Relaxed structures from a DFT study of the reaction Cl* + H* → HCl(g) (recombinative desorption) at neighbouring atoms of two dimers in one row (Si-Cl and Si-H) on otherwise H-covered Si(001)-2×1, with one P atom in the nearest like top site that isn't bonded to the site

They can include metastable forms and reference structures, such as a clean host or a free molecule. Learned potentials proposed many of the starting structures, and made any amorphous part.

A slab (ClH46PSi111), relaxed in r2SCAN+rVV10 with the first 64 atoms held:
159
Lattice="15.3748 0 0 0 15.3748 0 0 0 25" pbc="T T F"
H 1.922 0.789 6
H 5.766 0.789 6
H 9.609 0.789 6
H 13.453 0.789 6
H 1.922 3.055 6
H 5.766 3.055 6
H 9.609 3.055 6
H 13.453 3.055 6
H 1.922 4.633 6
H 5.766 4.633 6
H 9.609 4.633 6
H 13.453 4.633 6
H 1.922 6.899 6
H 5.766 6.899 6
H 9.609 6.899 6
H 13.453 6.899 6
H 1.922 8.476 6
H 5.766 8.476 6
H 9.609 8.476 6
H 13.453 8.476 6
H 1.922 10.742 6
H 5.766 10.742 6
H 9.609 10.742 6
H 13.453 10.742 6
H 1.922 12.32 6
H 5.766 12.32 6
H 9.609 12.32 6
H 13.453 12.32 6
H 1.922 14.586 6
H 5.766 14.586 6
H 9.609 14.586 6
H 13.453 14.586 6
Si 1.922 1.922 6.968
Si 5.766 1.922 6.968
Si 9.609 1.922 6.968
Si 13.453 1.922 6.968
Si 1.922 5.766 6.968
Si 5.766 5.766 6.968
Si 9.609 5.766 6.968
Si 13.453 5.766 6.968
Si 1.922 9.609 6.968
Si 5.766 9.609 6.968
Si 9.609 9.609 6.968
Si 13.453 9.609 6.968
Si 1.922 13.453 6.968
Si 5.766 13.453 6.968
Si 9.609 13.453 6.968
Si 13.453 13.453 6.968
Si 0 1.922 8.327
Si 3.844 1.922 8.327
Si 7.687 1.922 8.327
Si 11.531 1.922 8.327
Si 0 5.766 8.327
Si 3.844 5.766 8.327
Si 7.687 5.766 8.327
Si 11.531 5.766 8.327
Si 0 9.609 8.327
Si 3.844 9.609 8.327
Si 7.687 9.609 8.327
Si 11.531 9.609 8.327
Si 0 13.453 8.327
Si 3.844 13.453 8.327
Si 7.687 13.453 8.327
Si 11.531 13.453 8.327
Si 3.881 0.003 9.69
Si 7.651 -0.001 9.682
Si 15.34 0.001 9.688
Si 3.871 3.843 9.679
Si 7.652 3.844 9.68
Si 11.571 3.844 9.676
Si 15.343 3.844 9.685
Si 3.88 7.684 9.689
Si 7.651 7.688 9.682
Si 11.57 7.689 9.681
Si 15.341 7.686 9.688
Si 3.875 11.532 9.684
Si 7.653 11.531 9.686
Si 11.561 11.531 9.687
Si 15.34 11.531 9.685
Si 11.568 15.373 9.682
Si 9.615 3.845 10.937
Si 9.61 7.701 10.942
Si 9.609 15.361 10.945
Si 1.923 0.002 10.96
Si 1.921 3.844 10.961
Si 1.923 7.686 10.961
Si 1.92 11.531 10.959
Si 9.605 11.531 10.965
Si 5.774 0.009 11.139
Si 13.449 0.004 11.134
Si 5.758 3.842 11.115
Si 13.453 3.843 11.125
Si 5.773 7.678 11.138
Si 13.451 7.684 11.134
Si 5.764 11.533 11.126
Si 13.45 11.532 11.129
Si 9.614 1.917 12.236
Si 9.618 5.775 12.237
Si 1.923 1.923 12.278
Si 1.924 5.764 12.279
Si 1.921 9.609 12.275
Si 9.61 9.605 12.277
Si 1.92 13.453 12.275
Si 9.604 13.454 12.28
Si 5.775 1.944 12.541
Si 13.443 1.931 12.536
Si 5.771 5.742 12.537
Si 13.446 5.755 12.536
Si 5.759 9.608 12.525
Si 13.452 9.609 12.532
Si 5.765 13.455 12.53
Si 13.448 13.454 12.533
Si 7.839 2.004 13.745
Si 7.833 5.671 13.738
Si 0.106 1.924 13.771
Si 3.736 1.927 13.774
Si 11.392 1.924 13.759
Si 0.108 5.763 13.771
Si 3.736 5.76 13.777
Si 11.396 5.763 13.761
Si 0.11 9.608 13.769
Si 3.732 9.608 13.771
Si 7.788 9.597 13.761
Si 11.42 9.607 13.775
Si 0.108 13.453 13.769
Si 3.732 13.453 13.768
Si 7.792 13.472 13.775
Si 11.415 13.456 13.775
Si 10.653 3.844 14.927
Si 8.394 7.637 14.948
Si 0.718 0.001 14.988
Si 3.127 0.001 14.988
Si 10.798 0.007 14.988
Si 8.391 0.051 14.982
Si 0.715 3.843 14.994
Si 3.122 3.843 14.999
Si 0.72 7.686 14.988
Si 3.13 7.686 14.993
Si 10.806 7.681 14.986
Si 0.718 11.531 14.989
Si 3.126 11.531 14.989
Si 8.398 11.529 14.991
Si 10.806 11.53 14.991
P 8.314 3.843 15.054
H 11.108 3.844 16.347
H 0.183 0 16.382
H 3.66 -0.001 16.383
H 11.339 0.023 16.379
H 7.853 0.052 16.374
H 0.173 3.843 16.385
H 3.658 3.843 16.392
H 0.184 7.686 16.382
H 3.661 7.69 16.387
H 11.307 7.666 16.391
H 0.181 11.53 16.382
H 3.663 11.532 16.382
H 7.862 11.522 16.383
H 11.34 11.53 16.385
Cl 7.613 7.642 16.879

A slab (H45PSi111), relaxed in r2SCAN+rVV10 with the first 64 atoms held:
157
Lattice="15.3748 0 0 0 15.3748 0 0 0 25" pbc="T T F"
H 1.922 0.789 6
H 5.766 0.789 6
H 9.609 0.789 6
H 13.453 0.789 6
H 1.922 3.055 6
H 5.766 3.055 6
H 9.609 3.055 6
H 13.453 3.055 6
H 1.922 4.633 6
H 5.766 4.633 6
H 9.609 4.633 6
H 13.453 4.633 6
H 1.922 6.899 6
H 5.766 6.899 6
H 9.609 6.899 6
H 13.453 6.899 6
H 1.922 8.476 6
H 5.766 8.476 6
H 9.609 8.476 6
H 13.453 8.476 6
H 1.922 10.742 6
H 5.766 10.742 6
H 9.609 10.742 6
H 13.453 10.742 6
H 1.922 12.32 6
H 5.766 12.32 6
H 9.609 12.32 6
H 13.453 12.32 6
H 1.922 14.586 6
H 5.766 14.586 6
H 9.609 14.586 6
H 13.453 14.586 6
Si 1.922 1.922 6.968
Si 5.766 1.922 6.968
Si 9.609 1.922 6.968
Si 13.453 1.922 6.968
Si 1.922 5.766 6.968
Si 5.766 5.766 6.968
Si 9.609 5.766 6.968
Si 13.453 5.766 6.968
Si 1.922 9.609 6.968
Si 5.766 9.609 6.968
Si 9.609 9.609 6.968
Si 13.453 9.609 6.968
Si 1.922 13.453 6.968
Si 5.766 13.453 6.968
Si 9.609 13.453 6.968
Si 13.453 13.453 6.968
Si 0 1.922 8.327
Si 3.844 1.922 8.327
Si 7.687 1.922 8.327
Si 11.531 1.922 8.327
Si 0 5.766 8.327
Si 3.844 5.766 8.327
Si 7.687 5.766 8.327
Si 11.531 5.766 8.327
Si 0 9.609 8.327
Si 3.844 9.609 8.327
Si 7.687 9.609 8.327
Si 11.531 9.609 8.327
Si 0 13.453 8.327
Si 3.844 13.453 8.327
Si 7.687 13.453 8.327
Si 11.531 13.453 8.327
Si 3.88 0.004 9.688
Si 7.652 -0.001 9.679
Si 11.575 0 9.675
Si 15.343 0.002 9.686
Si 3.871 3.843 9.678
Si 7.652 3.844 9.677
Si 11.578 3.843 9.67
Si 15.345 3.843 9.683
Si 3.879 7.685 9.689
Si 7.653 7.691 9.687
Si 11.559 7.694 9.691
Si 15.338 7.686 9.687
Si 3.875 11.53 9.685
Si 7.656 11.528 9.69
Si 11.554 11.526 9.695
Si 15.338 11.531 9.684
Si 9.621 3.84 10.923
Si 9.615 15.367 10.928
Si 1.924 0.001 10.959
Si 1.922 3.844 10.959
Si 1.92 7.685 10.959
Si 9.599 7.719 10.971
Si 1.919 11.532 10.957
Si 9.598 11.518 10.988
Si 5.772 0.01 11.133
Si 13.454 0.004 11.129
Si 5.758 3.841 11.112
Si 13.456 3.843 11.121
Si 5.77 7.678 11.139
Si 13.448 7.684 11.134
Si 5.764 11.529 11.128
Si 13.45 11.531 11.129
Si 9.619 1.916 12.226
Si 9.624 5.769 12.221
Si 1.924 1.923 12.276
Si 1.923 5.764 12.277
Si 1.915 9.609 12.272
Si 1.921 13.453 12.274
Si 9.617 13.46 12.261
Si 9.615 9.612 12.356
Si 5.777 1.942 12.537
Si 13.445 1.931 12.532
Si 5.771 5.741 12.531
Si 13.446 5.753 12.532
Si 5.745 9.605 12.532
Si 13.456 9.608 12.534
Si 5.762 13.456 12.521
Si 13.452 13.457 12.527
Si 7.843 1.998 13.736
Si 7.836 5.665 13.714
Si 11.396 5.764 13.749
Si 7.795 13.478 13.741
Si 0.107 1.924 13.769
Si 3.738 1.926 13.772
Si 11.393 1.924 13.752
Si 0.106 5.762 13.769
Si 3.737 5.759 13.773
Si 0.11 9.609 13.771
Si 3.72 9.608 13.77
Si 7.725 9.577 13.848
Si 11.455 9.608 13.811
Si 0.109 13.454 13.767
Si 3.734 13.454 13.767
Si 11.421 13.457 13.762
Si 10.652 3.845 14.918
Si 8.405 7.616 14.905
Si 8.408 11.541 14.922
Si 0.719 0.001 14.986
Si 3.128 0.002 14.986
Si 8.394 0.044 14.97
Si 10.8 0.004 14.979
Si 0.716 3.843 14.992
Si 3.123 3.842 14.996
P 8.313 3.839 15.04
Si 0.717 7.684 14.988
Si 3.126 7.683 14.99
Si 10.804 7.676 14.982
Si 0.717 11.533 14.988
Si 3.125 11.533 14.989
Si 10.81 11.541 14.985
H 11.106 3.845 16.339
H 0.185 0 16.38
H 3.661 -0.001 16.381
H 7.851 0.04 16.36
H 11.34 0.02 16.37
H 0.175 3.842 16.383
H 3.657 3.843 16.389
H 11.317 7.624 16.382
H 0.182 7.684 16.382
H 3.66 7.689 16.383
H 0.18 11.533 16.381
H 3.661 11.531 16.382
H 11.322 11.58 16.386

A slab (H45PSi111), relaxed in r2SCAN+rVV10 with the first 64 atoms held:
157
Lattice="15.3748 0 0 0 15.3748 0 0 0 25" pbc="T T F"
H 1.922 0.789 6
H 5.766 0.789 6
H 9.609 0.789 6
H 13.453 0.789 6
H 1.922 3.055 6
H 5.766 3.055 6
H 9.609 3.055 6
H 13.453 3.055 6
H 1.922 4.633 6
H 5.766 4.633 6
H 9.609 4.633 6
H 13.453 4.633 6
H 1.922 6.899 6
H 5.766 6.899 6
H 9.609 6.899 6
H 13.453 6.899 6
H 1.922 8.476 6
H 5.766 8.476 6
H 9.609 8.476 6
H 13.453 8.476 6
H 1.922 10.742 6
H 5.766 10.742 6
H 9.609 10.742 6
H 13.453 10.742 6
H 1.922 12.32 6
H 5.766 12.32 6
H 9.609 12.32 6
H 13.453 12.32 6
H 1.922 14.586 6
H 5.766 14.586 6
H 9.609 14.586 6
H 13.453 14.586 6
Si 1.922 1.922 6.968
Si 5.766 1.922 6.968
Si 9.609 1.922 6.968
Si 13.453 1.922 6.968
Si 1.922 5.766 6.968
Si 5.766 5.766 6.968
Si 9.609 5.766 6.968
Si 13.453 5.766 6.968
Si 1.922 9.609 6.968
Si 5.766 9.609 6.968
Si 9.609 9.609 6.968
Si 13.453 9.609 6.968
Si 1.922 13.453 6.968
Si 5.766 13.453 6.968
Si 9.609 13.453 6.968
Si 13.453 13.453 6.968
Si 0 1.922 8.327
Si 3.844 1.922 8.327
Si 7.687 1.922 8.327
Si 11.531 1.922 8.327
Si 0 5.766 8.327
Si 3.844 5.766 8.327
Si 7.687 5.766 8.327
Si 11.531 5.766 8.327
Si 0 9.609 8.327
Si 3.844 9.609 8.327
Si 7.687 9.609 8.327
Si 11.531 9.609 8.327
Si 0 13.453 8.327
Si 3.844 13.453 8.327
Si 7.687 13.453 8.327
Si 11.531 13.453 8.327
Si 3.881 0.003 9.689
Si 7.652 -0.001 9.681
Si 11.57 -0.001 9.679
Si 15.341 0.002 9.686
Si 3.872 3.843 9.679
Si 7.653 3.844 9.679
Si 11.573 3.844 9.674
Si 15.343 3.843 9.684
Si 3.88 7.684 9.69
Si 7.652 7.689 9.684
Si 11.563 7.69 9.685
Si 15.339 7.686 9.687
Si 3.875 11.531 9.685
Si 7.655 11.53 9.687
Si 11.557 11.53 9.69
Si 15.338 11.531 9.685
Si 9.618 3.844 10.933
Si 9.612 15.363 10.941
Si 1.923 0.002 10.96
Si 1.921 3.844 10.959
Si 1.921 7.685 10.959
Si 9.605 7.705 10.955
Si 1.919 11.531 10.958
Si 9.603 11.528 10.973
Si 5.773 0.01 11.136
Si 13.451 0.005 11.131
Si 5.759 3.842 11.115
Si 13.454 3.843 11.123
Si 5.773 7.677 11.138
Si 13.449 7.683 11.133
Si 5.765 11.531 11.127
Si 13.449 11.532 11.129
Si 9.616 1.917 12.231
Si 9.617 5.771 12.238
Si 1.923 1.923 12.277
Si 1.922 5.764 12.277
Si 1.917 9.609 12.273
Si 9.606 9.609 12.303
Si 1.919 13.453 12.274
Si 9.608 13.456 12.278
Si 5.776 1.943 12.539
Si 13.443 1.931 12.534
Si 5.771 5.742 12.537
Si 13.444 5.754 12.534
Si 5.754 9.606 12.528
Si 13.45 9.608 12.531
Si 5.761 13.456 12.526
Si 13.449 13.457 12.53
Si 7.841 2.001 13.74
Si 7.831 5.669 13.739
Si 0.106 1.924 13.769
Si 3.737 1.927 13.773
Si 11.392 1.924 13.756
Si 0.105 5.763 13.769
Si 3.734 5.76 13.774
Si 11.396 5.761 13.758
Si 0.107 9.609 13.768
Si 3.727 9.608 13.768
Si 7.765 9.584 13.791
Si 11.428 9.606 13.783
Si 0.107 13.454 13.768
Si 3.731 13.454 13.767
Si 7.786 13.483 13.766
Si 11.419 13.46 13.772
Si 10.652 3.842 14.924
Si 8.407 7.626 14.928
Si 8.414 11.538 14.934
Si 0.717 0.001 14.987
Si 3.126 0.002 14.987
Si 10.799 0.008 14.985
Si 8.392 0.054 14.979
Si 0.714 3.843 14.992
Si 3.121 3.843 14.997
P 8.313 3.837 15.05
Si 0.716 7.686 14.987
Si 3.125 7.685 14.988
Si 10.804 7.678 14.984
Si 0.715 11.532 14.987
Si 3.124 11.532 14.987
Si 10.813 11.535 14.986
H 11.105 3.841 16.344
H 0.183 0 16.381
H 3.66 -0.001 16.382
H 11.338 0.025 16.376
H 7.851 0.055 16.37
H 0.173 3.843 16.384
H 3.656 3.844 16.39
H 0.181 7.686 16.381
H 3.658 7.689 16.383
H 11.331 7.657 16.38
H 0.179 11.531 16.38
H 3.659 11.531 16.381
H 11.334 11.544 16.384
